Relaxed structures from a DFT study of interstitial B at the coincidence interface of Si-terminated CoSi2(111) with Si-terminated 3C-SiC(111)

They can include metastable forms and reference structures, such as a clean host or a free molecule. Learned potentials proposed many of the starting structures, and made any amorphous part.

A periodic cell (BC52Co36Si124), relaxed in r2SCAN with the first 53 atoms held:
213
Lattice="11.2757 0 0 -5.6379 9.765 0 0 0 22.6216" pbc="T T T"
Co 0.56 2.131 0.224
Co 3.724 2.077 0.18
Co 7.621 2.184 0.18
Co 5.58 5.506 0.18
Co -4.067 8.218 0.224
Co 3.518 9.182 0.224
Co -1.726 5.23 0.847
Co 1.977 5.653 0.847
Co -0.24 8.648 0.847
Si 2.005 0.775 1.145
Si 9.608 1.346 1.145
Si 5.312 7.645 1.145
Si 5.624 1.184 1.162
Si 0.259 4.25 1.183
Si 3.857 4.306 1.162
Si 7.444 4.276 1.162
Si -2.081 7.419 1.183
Si 1.834 7.861 1.183
Si 0.004 0 19.827
Si 6.062 1.487 19.945
Si 0.769 2.977 19.949
Si 3.901 3.776 19.945
Si 6.963 4.503 19.945
Si -3.438 7.615 19.949
Si 2.681 8.939 19.949
Si 2.999 0.852 20.002
Si 9.044 2.169 20.002
Si -1.332 5.279 19.962
Si 1.738 5.97 19.962
Si 4.882 6.745 20.002
Si -0.395 8.283 19.962
C -0.994 3.494 20.524
C 2.13 4.197 20.493
C -3.062 5.826 20.493
C 3.115 7.154 20.524
C -2.11 8.883 20.524
C 0.944 9.508 20.493
C 9.593 0.386 20.564
C 1.181 1.268 20.564
C 4.352 2.074 20.629
C 7.309 2.729 20.629
C 5.264 4.963 20.629
C 0.004 6.51 20.604
C 6.151 8.112 20.564
Si 5.642 3.255 22.177
Si 0.004 0 22.281
Si 2.08 3.745 22.298
Si -3.429 6.095 22.298
Si 1.361 9.69 22.298
Si -1.45 3.329 22.35
Si 3.486 6.842 22.35
Si -2.024 9.36 22.35
Si 0.004 6.51 22.529
Si 0.13 2.18 2.628
Si 3.727 2.186 2.608
Si 7.533 2.216 2.607
Si 5.603 5.491 2.611
Si -3.88 8.597 2.622
Si 3.688 8.87 2.631
Si 1.82 5.449 3.001
Si -1.958 5.527 2.989
Si 0.018 8.791 2.993
Co 1.907 1.018 3.405
Co 5.65 1.21 3.443
Co 9.447 1.245 3.412
Co -0.077 4.357 3.445
Co 3.732 4.362 3.419
Co 7.447 4.395 3.436
Co 5.494 7.653 3.408
Co -1.917 7.709 3.461
Co 1.883 7.658 3.474
Si 1.86 3.228 4.249
Si -0.027 0.058 4.276
Si 3.772 0.103 4.304
Si 7.558 0.133 4.257
Si 5.597 3.336 4.252
Si 9.326 3.328 4.334
Si 3.73 6.547 4.306
Si -0.04 6.576 4.325
Si 7.404 6.599 4.261
Si 1.827 1.141 5.755
Si 5.596 1.181 5.764
Si 9.379 1.196 5.763
Si -0.033 4.41 5.771
Si 3.709 4.444 5.757
Si 7.487 4.432 5.763
Si -1.927 7.689 5.777
Si 1.826 7.696 5.79
Si 5.569 7.711 5.76
Co 7.473 0.094 6.545
Co 1.837 3.343 6.539
Co 5.599 3.366 6.522
Co -0.059 0.108 6.613
Co 3.717 0.072 6.562
Co -1.892 3.37 6.628
Co -3.792 6.612 6.556
Co -0.056 6.583 6.593
Co 3.687 6.632 6.579
Si 3.728 2.254 7.243
Si 7.477 2.277 7.245
Si 5.573 5.532 7.238
Si -0.011 2.27 7.408
Si -1.929 5.525 7.37
Si 1.838 5.519 7.359
Si -3.824 8.788 7.362
Si -0.047 8.767 7.352
Si 3.7 8.809 7.392
Si 3.675 0.088 8.813
Si 7.401 0.134 8.822
Si 1.889 3.402 8.822
Si 5.583 3.394 8.788
Si -3.827 6.631 8.812
Si 3.651 6.703 8.841
Si -0.086 0.15 8.915
Si -1.85 3.393 8.902
Si -0.071 6.581 8.851
Co 3.741 2.262 9.47
Co 7.489 2.327 9.463
Co 5.541 5.604 9.461
Co -0.144 8.717 9.742
Co 1.835 5.608 9.795
Co -3.902 8.761 9.771
Co 3.587 8.924 9.839
Co 0.134 2.31 9.85
Co -1.897 5.502 9.998
Si 5.635 1.214 10.151
Si 3.748 4.409 10.17
Si 0.04 4.451 10.227
Si 7.351 4.487 10.209
Si -2.003 7.676 10.15
Si 5.431 7.694 10.23
Si 1.769 7.756 10.19
Si 2.002 1.151 10.278
Si 9.364 1.372 10.267
B -2.979 6.101 11.641
Si -3.61 7.988 12.019
Si 1.764 5.925 12.246
Si 0.805 2.897 12.319
Si -0.391 8.276 12.252
Si 2.705 8.925 12.326
Si 3.924 3.774 12.445
Si -1.21 5.148 12.395
Si 4.873 6.744 12.424
Si 3.029 0.848 12.451
Si 6.065 1.44 12.453
Si 9.102 2.155 12.473
Si 6.96 4.368 12.524
Si 5.646 9.746 12.634
C 0.026 6.487 12.937
C -2.145 8.838 12.947
C -0.863 3.406 13.041
C 2.142 4.183 12.982
C 3.093 7.172 12.982
C 0.931 9.456 12.988
C 9.556 0.433 13.106
C 1.29 1.232 13.116
C 4.353 2.033 13.069
C 7.375 2.64 13.09
C 5.266 4.996 13.075
C -2.928 5.516 13.095
C 6.103 8.022 13.108
Si -0.869 3.472 14.934
Si 2.158 4.227 14.897
Si -2.997 5.738 14.93
Si 0.021 6.494 14.855
Si 3.061 7.207 14.889
Si -2.152 8.755 14.864
Si 0.894 9.467 14.899
Si 9.551 0.445 14.989
Si 1.304 1.242 14.989
Si 4.345 1.997 14.955
Si 7.387 2.704 14.978
Si 5.235 4.991 14.963
Si 6.125 7.983 14.977
C 4.786 0.228 15.524
C 0.431 4.743 15.515
C 3.482 5.474 15.539
C -1.705 7.007 15.501
C 1.326 7.721 15.511
C 4.363 8.451 15.546
C -3.864 9.256 15.547
C 7.813 0.948 15.571
C -0.442 1.729 15.565
C 2.604 2.499 15.564
C 5.655 3.234 15.57
C 8.686 3.973 15.572
C 6.55 6.232 15.569
Si 4.767 0.238 17.438
Si -0.452 1.739 17.441
Si 0.428 4.752 17.423
Si 3.487 5.501 17.447
Si -1.709 7.012 17.416
Si 1.317 7.729 17.419
Si 4.359 8.464 17.429
Si -3.869 9.269 17.43
Si 7.805 0.947 17.46
Si 2.589 2.518 17.455
Si 5.648 3.241 17.452
Si 8.688 3.972 17.464
Si 6.555 6.249 17.46
C 0.832 3.001 18.048
C -3.428 7.534 18.047
C 2.63 8.954 18.048
C -5.626 9.747 17.976
C 3.03 0.784 18.078
C 6.062 1.484 18.058
C 9.085 2.198 18.089
C 3.917 3.76 18.061
C 6.961 4.479 18.066
C -1.297 5.259 18.056
C 1.738 5.987 18.056
C 4.829 6.735 18.08
C -0.411 8.251 18.052

A periodic cell (C52Co36Si124), relaxed in r2SCAN with the first 53 atoms held:
212
Lattice="11.2757 0 0 -5.6379 9.765 0 0 0 22.6216" pbc="T T T"
Co 0.56 2.131 0.224
Co 3.724 2.077 0.18
Co 7.621 2.184 0.18
Co 5.58 5.506 0.18
Co -4.067 8.218 0.224
Co 3.518 9.182 0.224
Co -1.726 5.23 0.847
Co 1.977 5.653 0.847
Co -0.24 8.648 0.847
Si 2.005 0.775 1.145
Si 9.608 1.346 1.145
Si 5.312 7.645 1.145
Si 5.624 1.184 1.162
Si 0.259 4.25 1.183
Si 3.857 4.306 1.162
Si 7.444 4.276 1.162
Si -2.081 7.419 1.183
Si 1.834 7.861 1.183
Si 0.004 0 19.827
Si 6.062 1.487 19.945
Si 0.769 2.977 19.949
Si 3.901 3.776 19.945
Si 6.963 4.503 19.945
Si -3.438 7.615 19.949
Si 2.681 8.939 19.949
Si 2.999 0.852 20.002
Si 9.044 2.169 20.002
Si -1.332 5.279 19.962
Si 1.738 5.97 19.962
Si 4.882 6.745 20.002
Si -0.395 8.283 19.962
C -0.994 3.494 20.524
C 2.13 4.197 20.493
C -3.062 5.826 20.493
C 3.115 7.154 20.524
C -2.11 8.883 20.524
C 0.944 9.508 20.493
C 9.593 0.386 20.564
C 1.181 1.268 20.564
C 4.352 2.074 20.629
C 7.309 2.729 20.629
C 5.264 4.963 20.629
C 0.004 6.51 20.604
C 6.151 8.112 20.564
Si 5.642 3.255 22.177
Si 0.004 0 22.281
Si 2.08 3.745 22.298
Si -3.429 6.095 22.298
Si 1.361 9.69 22.298
Si -1.45 3.329 22.35
Si 3.486 6.842 22.35
Si -2.024 9.36 22.35
Si 0.004 6.51 22.529
Si 0.159 2.138 2.623
Si 3.749 2.141 2.612
Si 7.552 2.172 2.613
Si 5.623 5.451 2.613
Si -3.86 8.56 2.623
Si 3.711 8.829 2.625
Si 1.873 5.364 2.994
Si -1.924 5.462 2.995
Si 0.058 8.701 2.994
Co 1.934 0.967 3.411
Co 5.671 1.124 3.436
Co 9.477 1.187 3.411
Co 3.781 4.294 3.437
Co 7.471 4.345 3.438
Co 5.514 7.609 3.411
Co -0.037 4.3 3.456
Co -1.89 7.648 3.455
Co 1.935 7.579 3.454
Si 0.003 -0.001 4.296
Si 3.792 0.029 4.32
Si 7.592 0.059 4.258
Si 1.898 3.162 4.259
Si 5.641 3.254 4.251
Si 9.359 3.266 4.32
Si 0.002 6.509 4.314
Si 3.771 6.47 4.319
Si 7.432 6.542 4.258
Si 1.871 1.049 5.764
Si 5.634 1.076 5.769
Si 9.436 1.094 5.765
Si 0.012 4.332 5.776
Si 7.534 4.338 5.77
Si 3.757 4.353 5.769
Si -1.887 7.59 5.775
Si 1.884 7.607 5.775
Si 5.615 7.622 5.765
Co 1.879 3.254 6.547
Co 5.642 3.255 6.519
Co -3.753 6.516 6.547
Co 1.887 9.761 6.547
Co -1.838 3.261 6.593
Co 0.003 6.51 6.569
Co 3.738 6.54 6.593
Co -1.889 9.729 6.593
Co 0.005 0 6.656
Si 3.77 2.156 7.238
Si 7.532 2.18 7.238
Si 5.629 5.427 7.237
Si 0.037 2.164 7.416
Si -1.869 5.424 7.363
Si 1.882 5.431 7.362
Si -3.774 8.655 7.416
Si 0.001 8.675 7.363
Si 3.753 8.71 7.415
Si 7.455 0.011 8.827
Si 1.923 3.309 8.827
Si 5.641 3.257 8.793
Si 7.546 6.449 8.827
Si 0.003 6.511 8.821
Si -1.787 3.252 8.857
Si 3.72 6.59 8.858
Si -1.923 9.691 8.858
Si 0.004 0.001 8.967
Co 3.757 2.131 9.455
Co 7.556 2.187 9.455
Co 5.61 5.45 9.454
Co -1.793 5.38 9.777
Co 1.882 5.52 9.777
Co -0.077 8.633 9.777
Co 0.187 2.184 9.877
Co -3.834 8.514 9.879
Co 3.659 8.833 9.879
Si 5.675 1.13 10.157
Si 3.784 4.289 10.157
Si 7.465 4.347 10.158
Si 0.085 4.351 10.206
Si -1.906 7.521 10.205
Si 1.834 7.66 10.205
Si 2.038 0.97 10.29
Si 9.422 1.277 10.29
Si 5.464 7.519 10.289
Si 0.767 2.949 12.337
Si -1.358 5.292 12.271
Si 1.74 5.94 12.271
Si -3.462 7.631 12.337
Si -0.37 8.3 12.271
Si 2.707 8.952 12.337
Si 3.011 0.802 12.465
Si 6.065 1.492 12.453
Si 9.082 2.204 12.465
Si 3.902 3.77 12.453
Si 6.957 4.504 12.453
Si 4.832 6.761 12.465
Si 0.004 0.001 12.629
C 0.004 6.511 12.922
C -0.929 3.515 13.008
C 2.126 4.202 12.991
C -3.057 5.827 12.991
C 3.064 7.201 13.008
C -2.124 8.816 13.008
C 0.942 9.503 12.991
C 9.554 0.469 13.112
C 1.272 1.26 13.112
C 4.332 2.023 13.067
C 7.364 2.738 13.067
C 5.229 5.006 13.067
C 6.098 8.037 13.111
Si 0.004 6.511 14.844
Si -0.889 3.52 14.905
Si 2.147 4.249 14.903
Si -3.027 5.786 14.903
Si 3.041 7.233 14.904
Si -2.14 8.779 14.904
Si 0.891 9.498 14.903
Si 9.538 0.482 14.99
Si 1.292 1.268 14.99
Si 4.335 2.012 14.955
Si 7.372 2.746 14.955
Si 5.218 5.009 14.955
Si 6.095 8.017 14.989
C 4.787 0.255 15.544
C 8.668 4.016 15.543
C 0.42 4.766 15.513
C 3.47 5.496 15.544
C -1.716 7.022 15.513
C 1.307 7.744 15.513
C 7.802 0.986 15.565
C -0.455 1.768 15.554
C 2.596 2.519 15.566
C 5.642 3.256 15.566
C 6.527 6.261 15.565
C 4.341 8.484 15.554
C -3.874 9.28 15.554
Si 4.765 0.254 17.449
Si -0.459 1.762 17.434
Si 5.642 3.256 17.449
Si 8.679 3.997 17.449
Si 0.421 4.766 17.42
Si 3.481 5.515 17.449
Si -1.716 7.022 17.42
Si 1.306 7.744 17.42
Si 4.348 8.483 17.434
Si -3.877 9.286 17.433
Si 7.798 0.969 17.456
Si 2.584 2.532 17.456
Si 6.544 6.266 17.456
C 0.004 0 17.975
C 0.827 3.014 18.048
C -3.436 7.546 18.048
C 2.62 8.972 18.048
C 3.026 0.797 18.082
C 6.059 1.5 18.062
C 9.079 2.219 18.082
C 3.913 3.772 18.062
C 6.954 4.495 18.062
C -1.303 5.269 18.057
C 1.732 6 18.057
C 4.821 6.75 18.082
C -0.418 8.262 18.057

A slab (BC52Co36Si124), relaxed in r2SCAN with the first 53 atoms held:
213
Lattice="11.2757 0 0 -5.6379 9.765 0 0 0 33.52" pbc="T T F"
Si 0.004 0 13.895
Si 6.061 1.487 14.012
Si 0.769 2.977 14.017
Si 3.901 3.776 14.012
Si 6.963 4.503 14.012
Si -1.332 5.278 14.03
Si 1.738 5.97 14.03
Si -3.438 7.615 14.017
Si -0.395 8.283 14.03
Si 2.681 8.939 14.017
Si 2.999 0.852 14.07
Si 9.044 2.168 14.07
Si 4.882 6.745 14.07
C 9.593 0.386 14.632
C 1.181 1.268 14.632
C -0.994 3.494 14.591
C 2.13 4.197 14.561
C -3.062 5.826 14.561
C 3.115 7.154 14.591
C 6.151 8.112 14.632
C -2.11 8.883 14.591
C 0.944 9.508 14.561
C 4.352 2.074 14.696
C 7.309 2.729 14.696
C 5.264 4.963 14.696
C 0.004 6.51 14.671
Si 5.642 3.255 16.244
Si 0.004 0 16.348
Si -1.45 3.329 16.417
Si 2.08 3.745 16.365
Si -3.429 6.095 16.365
Si 3.485 6.842 16.417
Si -2.024 9.36 16.417
Si 1.361 9.69 16.365
Si 0.004 6.51 16.596
Co 0.56 2.131 16.913
Co 3.724 2.077 16.869
Co 7.621 2.183 16.869
Co 5.58 5.505 16.869
Co -4.067 8.218 16.913
Co 3.518 9.182 16.913
Co -1.726 5.23 17.536
Co 1.977 5.653 17.536
Co -0.24 8.648 17.536
Si 2.005 0.775 17.835
Si 9.608 1.346 17.835
Si 5.312 7.645 17.835
Si 5.624 1.184 17.851
Si 0.259 4.25 17.872
Si 3.857 4.306 17.851
Si 7.444 4.276 17.851
Si -2.081 7.419 17.872
Si 1.834 7.861 17.872
B 9.54 0.498 5.541
Si 11.213 0.018 6.51
Si 3.025 0.748 6.492
Si 6.069 1.498 6.488
Si 9.125 2.187 6.51
Si 0.873 3.012 6.481
Si 3.912 3.757 6.503
Si 6.953 4.5 6.499
Si -1.302 5.255 6.487
Si 1.741 6.015 6.487
Si 4.778 6.756 6.482
Si -3.467 7.516 6.492
Si -0.42 8.262 6.488
Si 2.651 9.056 6.51
C 1.28 1.252 7.068
C 4.331 1.998 7.09
C 7.388 2.735 7.076
C -0.871 3.489 7.063
C 2.177 4.264 7.089
C 5.218 5.005 7.094
C -3.031 5.76 7.093
C 0.005 6.505 7.082
C 3.047 7.276 7.065
C 6.065 8.025 7.067
C -2.158 8.764 7.08
C 0.888 9.516 7.076
C 9.542 0.497 7.328
Si 1.291 1.258 8.987
Si 4.333 2.003 8.996
Si 7.381 2.74 8.997
Si -0.867 3.498 8.983
Si 2.172 4.265 8.994
Si 5.215 5.01 8.998
Si -3.025 5.755 8.998
Si 0.005 6.509 8.987
Si 3.044 7.265 8.984
Si 6.076 8.016 8.986
Si -2.162 8.764 8.985
Si 0.873 9.512 8.997
Si 9.54 0.493 9.109
C 4.769 0.25 9.611
C -0.433 1.765 9.633
C 2.596 2.512 9.604
C 5.643 3.252 9.602
C 8.681 3.995 9.613
C 0.431 4.758 9.598
C 3.478 5.517 9.61
C 6.521 6.263 9.607
C -1.726 7.013 9.604
C 1.306 7.758 9.601
C 4.348 8.487 9.632
C -3.894 9.274 9.587
C 7.79 0.994 9.653
Si 4.756 0.255 11.519
Si 7.79 0.975 11.533
Si -0.445 1.762 11.506
Si 2.584 2.526 11.508
Si 5.642 3.254 11.5
Si 8.683 3.986 11.52
Si 0.425 4.76 11.502
Si 3.486 5.522 11.518
Si 6.54 6.267 11.51
Si -1.722 7.019 11.503
Si 1.309 7.751 11.503
Si 4.354 8.48 11.505
Si -3.889 9.284 11.482
C 0.005 -0.001 12.045
C 3.018 0.793 12.14
C 6.051 1.502 12.13
C 0.835 3.013 12.121
C 3.913 3.771 12.117
C 6.954 4.493 12.119
C -1.302 5.265 12.127
C 1.734 6.001 12.126
C -3.443 7.546 12.11
C -0.42 8.263 12.127
C 2.623 8.975 12.119
C 9.084 2.215 12.151
C 4.824 6.749 12.153
Si 0.162 2.139 19.316
Si 3.757 2.135 19.304
Si 7.551 2.18 19.304
Si 5.616 5.444 19.304
Si -3.858 8.555 19.317
Si 3.707 8.828 19.317
Si 1.87 5.36 19.683
Si -1.927 5.462 19.683
Si 0.06 8.7 19.684
Co 1.943 0.959 20.085
Co 5.682 1.133 20.127
Co 9.476 1.197 20.085
Co 3.784 4.276 20.126
Co 7.454 4.348 20.128
Co 1.939 7.576 20.149
Co 5.503 7.602 20.085
Co -0.042 4.294 20.151
Co -1.893 7.651 20.152
Si 7.593 0.059 20.937
Si 1.898 3.157 20.937
Si 7.428 6.54 20.937
Si -5.635 9.763 20.915
Si 3.812 0.04 20.996
Si 5.639 3.252 20.969
Si 9.336 3.275 20.996
Si 3.771 6.442 20.994
Si 0.002 6.506 21.005
Si 1.893 1.053 22.445
Si 9.421 1.1 22.445
Si 5.616 7.596 22.445
Si 5.655 1.089 22.477
Si -0.002 4.325 22.486
Si 3.767 4.32 22.477
Si 7.508 4.339 22.479
Si -1.879 7.6 22.486
Si 1.896 7.588 22.485
Co 1.878 3.23 23.212
Co 7.509 6.52 23.213
Co -5.632 9.759 23.216
Co 1.905 9.763 23.212
Co 3.781 -0.001 23.256
Co 5.643 3.249 23.253
Co 9.389 3.261 23.256
Co 0.005 6.504 23.252
Co 3.76 6.487 23.255
Si -0.003 2.164 24.03
Si 3.758 2.163 24.039
Si 7.526 2.16 24.04
Si 5.644 5.425 24.039
Si -3.749 8.682 24.031
Si 3.768 8.666 24.03
Si -1.882 5.434 24.054
Si 1.875 5.406 24.052
Si 0.021 8.672 24.053
Si 1.882 3.245 25.53
Si -3.755 6.507 25.531
Si 0.005 6.503 25.547
Si -5.633 9.758 25.532
Si 1.888 9.758 25.53
Si 5.642 3.248 25.562
Si -1.875 3.254 25.554
Si 3.758 6.5 25.552
Si -1.869 9.755 25.553
Co 0.007 2.161 26.315
Co 3.761 2.167 26.322
Co 7.519 2.159 26.323
Co -1.883 5.426 26.343
Co 1.882 5.407 26.342
Co 5.647 5.418 26.322
Co -3.757 8.673 26.316
Co 0.016 8.676 26.343
Co 3.765 8.676 26.315
Si 1.886 1.076 26.974
Si 5.641 1.078 26.99
Si 9.403 1.08 26.975
Si -0.004 4.331 26.996
Si 3.766 4.334 26.989
Si 7.523 4.331 26.99
Si -1.871 7.598 26.996
Si 1.892 7.581 26.996
Si 5.641 7.589 26.974

A slab (BC52Co36Si124, net moment 1 μB), relaxed in r2SCAN with the first 53 atoms held:
213
Lattice="11.2757 0 0 -5.6379 9.765 0 0 0 33.52" pbc="T T F"
Si 0.004 0 13.895
Si 6.061 1.487 14.012
Si 0.769 2.977 14.017
Si 3.901 3.776 14.012
Si 6.963 4.503 14.012
Si -1.332 5.278 14.03
Si 1.738 5.97 14.03
Si -3.438 7.615 14.017
Si -0.395 8.283 14.03
Si 2.681 8.939 14.017
Si 2.999 0.852 14.07
Si 9.044 2.168 14.07
Si 4.882 6.745 14.07
C 9.593 0.386 14.632
C 1.181 1.268 14.632
C -0.994 3.494 14.591
C 2.13 4.197 14.561
C -3.062 5.826 14.561
C 3.115 7.154 14.591
C 6.151 8.112 14.632
C -2.11 8.883 14.591
C 0.944 9.508 14.561
C 4.352 2.074 14.696
C 7.309 2.729 14.696
C 5.264 4.963 14.696
C 0.004 6.51 14.671
Si 5.642 3.255 16.244
Si 0.004 0 16.348
Si -1.45 3.329 16.417
Si 2.08 3.745 16.365
Si -3.429 6.095 16.365
Si 3.485 6.842 16.417
Si -2.024 9.36 16.417
Si 1.361 9.69 16.365
Si 0.004 6.51 16.596
Co 0.56 2.131 16.913
Co 3.724 2.077 16.869
Co 7.621 2.183 16.869
Co 5.58 5.505 16.869
Co -4.067 8.218 16.913
Co 3.518 9.182 16.913
Co -1.726 5.23 17.536
Co 1.977 5.653 17.536
Co -0.24 8.648 17.536
Si 2.005 0.775 17.835
Si 9.608 1.346 17.835
Si 5.312 7.645 17.835
Si 5.624 1.184 17.851
Si 0.259 4.25 17.872
Si 3.857 4.306 17.851
Si 7.444 4.276 17.851
Si -2.081 7.419 17.872
Si 1.834 7.861 17.872
Si 3.037 0.752 6.504
Si 6.074 1.502 6.512
Si 9.109 2.252 6.503
Si 0.878 3.01 6.503
Si 3.914 3.759 6.513
Si 6.946 4.509 6.514
Si -1.298 5.26 6.5
Si 1.74 6.007 6.501
Si 4.777 6.758 6.506
Si -3.462 7.508 6.505
Si -0.429 8.263 6.5
Si 2.599 9.009 6.505
Si -5.638 9.764 6.504
C 9.538 0.496 7.091
C 1.301 1.254 7.091
C 4.338 2.002 7.103
C 7.377 2.754 7.103
C -0.861 3.506 7.087
C 2.179 4.26 7.102
C 5.214 5.01 7.108
C -3.026 5.757 7.104
C 0.006 6.51 7.09
C 3.041 7.257 7.092
C 6.081 8.011 7.092
C -2.161 8.764 7.09
C 0.868 9.514 7.103
Si 9.538 0.494 8.994
Si 1.3 1.259 8.994
Si 4.335 2.005 9.007
Si 7.377 2.75 9.007
Si -0.864 3.506 8.991
Si 2.174 4.265 9.006
Si 5.214 5.011 9.01
Si -3.023 5.756 9.007
Si 0.005 6.51 8.994
Si 3.04 7.258 8.994
Si 6.084 8.012 8.995
Si -2.161 8.765 8.994
Si 0.865 9.511 9.006
C 4.766 0.251 9.623
C 7.804 0.992 9.617
C -0.443 1.754 9.595
C 2.599 2.514 9.616
C 5.641 3.255 9.615
C 8.682 3.998 9.622
C 0.434 4.76 9.608
C 3.479 5.516 9.624
C 6.522 6.261 9.618
C -1.725 7.013 9.61
C 1.305 7.757 9.609
C 4.345 8.502 9.596
C -3.891 9.274 9.596
Si 4.756 0.255 11.525
Si 7.802 0.972 11.515
Si -0.453 1.753 11.487
Si 2.584 2.526 11.515
Si 5.642 3.255 11.508
Si 8.683 3.988 11.525
Si 0.426 4.761 11.507
Si 3.487 5.523 11.525
Si 6.54 6.268 11.516
Si -1.722 7.02 11.508
Si 1.308 7.75 11.508
Si 4.352 8.493 11.488
Si -3.887 9.284 11.487
C 0.004 0 12.04
C 3.019 0.794 12.145
C 6.059 1.499 12.123
C 9.085 2.214 12.145
C 0.829 3.007 12.113
C 3.913 3.772 12.123
C 6.954 4.494 12.123
C -1.302 5.266 12.13
C 1.734 6.001 12.13
C 4.822 6.758 12.146
C -3.442 7.547 12.113
C -0.421 8.263 12.131
C 2.625 8.977 12.113
Si 0.167 2.14 19.311
Si 3.764 2.14 19.301
Si 7.546 2.182 19.301
Si 5.619 5.436 19.302
Si -3.858 8.551 19.312
Si 3.705 8.831 19.312
Si 1.879 5.358 19.688
Si -1.928 5.456 19.688
Si 0.06 8.705 19.688
Co 1.956 0.962 20.071
Co 5.682 1.137 20.141
Co 9.469 1.204 20.07
Co 3.791 4.276 20.141
Co 7.453 4.343 20.142
Co 5.503 7.59 20.07
Co -0.036 4.29 20.156
Co -1.894 7.649 20.155
Co 1.943 7.579 20.154
Si -5.634 9.762 20.866
Si 3.814 0.039 21.018
Si 7.592 0.061 20.954
Si 1.904 3.158 20.955
Si 5.642 3.251 21.017
Si 9.337 3.275 21.018
Si 3.774 6.441 21.018
Si 0.004 6.506 21.007
Si 7.429 6.536 20.953
Si 1.906 1.056 22.412
Si 9.416 1.109 22.412
Si 5.614 7.585 22.412
Si 5.658 1.093 22.504
Si 0 4.324 22.492
Si 3.772 4.318 22.504
Si 7.506 4.339 22.505
Si -1.878 7.602 22.491
Si 1.898 7.589 22.49
Co -5.63 9.76 23.11
Co 7.555 0.002 23.241
Co 1.878 3.22 23.242
Co 7.503 6.528 23.241
Co 3.775 0.003 23.287
Co 5.645 3.249 23.307
Co 9.392 3.253 23.287
Co 0.006 6.505 23.252
Co 3.768 6.493 23.286
Si -0.002 2.178 24.038
Si -3.734 8.675 24.038
Si 3.759 8.659 24.038
Si 3.76 2.162 24.102
Si 7.531 2.16 24.101
Si -1.881 5.434 24.062
Si 1.878 5.405 24.062
Si 5.646 5.428 24.101
Si 0.025 8.674 24.063
Si -5.63 9.759 25.229
Si -1.855 3.231 25.585
Si 1.863 3.226 25.566
Si 5.644 3.25 25.61
Si -3.761 6.537 25.566
Si 0.007 6.505 25.551
Si 3.771 6.529 25.585
Si -1.896 9.754 25.585
Si 1.919 9.752 25.565
Co -1.881 5.424 26.345
Co 1.888 5.41 26.344
Co 0.016 8.68 26.345
Co 0.007 2.022 26.399
Co 3.76 2.169 26.413
Co 7.524 2.158 26.412
Co 5.651 5.423 26.412
Co -3.874 8.746 26.399
Co 3.89 8.745 26.399
Si 5.643 1.067 27.024
Si 0.004 4.302 26.986
Si 3.758 4.343 27.023
Si 7.538 4.337 27.023
Si -1.896 7.61 26.987
Si 1.918 7.601 26.987
Si 1.94 1.109 27.125
Si 9.352 1.109 27.125
Si 5.647 7.529 27.125
B -5.632 9.761 27.206
